Relaxed structures: Fm-3m Pt(100) on I41/amd Mo2N(001)

5 cells of Pt(100) on 2 of Mo2N(001), with [031] along [110]; the film is strained by −3.3% and −3.3% in the plane and +4.7% along its normal. The learned potential PET-MAD placed the film on the substrate, for up to three pairs of terminations. DFT then relaxed up to 6 Å on each side of the interface, with the rest of the substrate held and the rest of the film rigid, and the same atoms of each slab alone.

The interface (Mo24N12Pt30), relaxed in r2SCAN+rVV10:
66
Lattice="4.2552 4.2552 0 -4.2552 4.2552 0 0 0 35.84" pbc="T T F"
N -0.026 2.052 6.583
N -0.026 6.308 6.583
Mo -2.152 2.256 6.878
Mo 2.103 2.256 6.878
Mo -0.014 4.224 6.925
Mo -0.014 8.479 6.925
Mo -2.151 4.263 8.634
Mo 2.104 4.263 8.634
Mo -0.029 2.08 8.752
Mo -0.03 6.335 8.752
N 2.089 2.107 8.875
N 2.089 6.362 8.875
Mo -0.034 4.277 10.679
Mo 4.221 4.277 10.679
N -2.178 4.256 10.76
N 2.077 4.256 10.76
Mo -2.111 2.131 10.945
Mo -2.111 6.386 10.945
Mo -0.006 2.127 12.581
Mo -0.004 6.383 12.659
Mo -2.121 4.241 12.826
N 0.002 4.247 12.796
Mo 2.131 4.243 12.832
N -4.249 4.256 12.793
N 0.001 2.117 14.629
Mo 2.119 2.154 14.555
Mo 2.138 6.35 14.556
N 0.002 6.371 14.824
Mo -4.218 4.247 14.934
Mo -0.005 4.242 14.94
N -2.109 2.114 16.576
N 2.14 2.142 16.576
Mo 2.131 4.253 16.627
Mo -2.129 4.25 16.707
Mo 0.023 2.105 16.75
Mo 0.01 6.363 16.97
Pt 3.402 3.824 18.937
Pt 0.866 4.643 18.935
Pt -2.588 2.987 19.06
Pt -1.654 5.482 19.065
Pt 0.009 2.104 19.16
Pt 1.734 2.973 21.111
Pt -0.84 3.81 21.146
Pt -3.4 4.655 21.149
Pt 2.536 5.495 21.109
Pt 0.008 6.36 21.113
Pt 0.008 2.106 23.152
Pt -2.555 2.955 23.178
Pt 3.405 3.808 23.177
Pt 0.866 4.657 23.177
Pt -1.684 5.51 23.177
Pt 1.71 2.955 25.217
Pt -0.844 3.806 25.217
Pt -3.397 4.657 25.217
Pt 2.561 5.508 25.217
Pt 0.007 6.359 25.217
Pt 0.006 2.103 27.271
Pt -2.547 2.954 27.271
Pt 3.41 3.806 27.271
Pt 0.857 4.657 27.271
Pt -1.696 5.508 27.271
Pt 1.708 2.955 29.277
Pt -0.845 3.806 29.277
Pt -3.398 4.657 29.277
Pt 2.559 5.508 29.277
Pt 0.006 6.359 29.277

The strained slab of Fm-3m Pt(100) alone (Pt30), relaxed in r2SCAN+rVV10:
30
Lattice="4.2552 4.2552 0 -4.2552 4.2552 0 0 0 24" pbc="T T F"
Pt 0.044 2.033 6.92
Pt -2.509 2.884 6.921
Pt 3.448 3.735 6.921
Pt 0.894 4.586 6.921
Pt -1.659 5.438 6.92
Pt 1.746 2.882 8.923
Pt -0.807 3.733 8.923
Pt -3.36 4.584 8.924
Pt 2.598 5.435 8.923
Pt 0.044 6.286 8.924
Pt 0.045 2.026 10.967
Pt -2.508 2.877 10.967
Pt 3.45 3.728 10.967
Pt 0.896 4.579 10.967
Pt -1.657 5.43 10.967
Pt 1.749 2.872 13.021
Pt -0.805 3.723 13.021
Pt -3.358 4.574 13.021
Pt 2.6 5.426 13.021
Pt 0.047 6.277 13.021
Pt 0.045 2.021 15.074
Pt -2.508 2.872 15.074
Pt 3.449 3.723 15.074
Pt 0.896 4.574 15.074
Pt -1.657 5.425 15.074
Pt 1.747 2.872 17.081
Pt -0.806 3.723 17.081
Pt -3.359 4.574 17.081
Pt 2.598 5.426 17.081
Pt 0.045 6.277 17.081
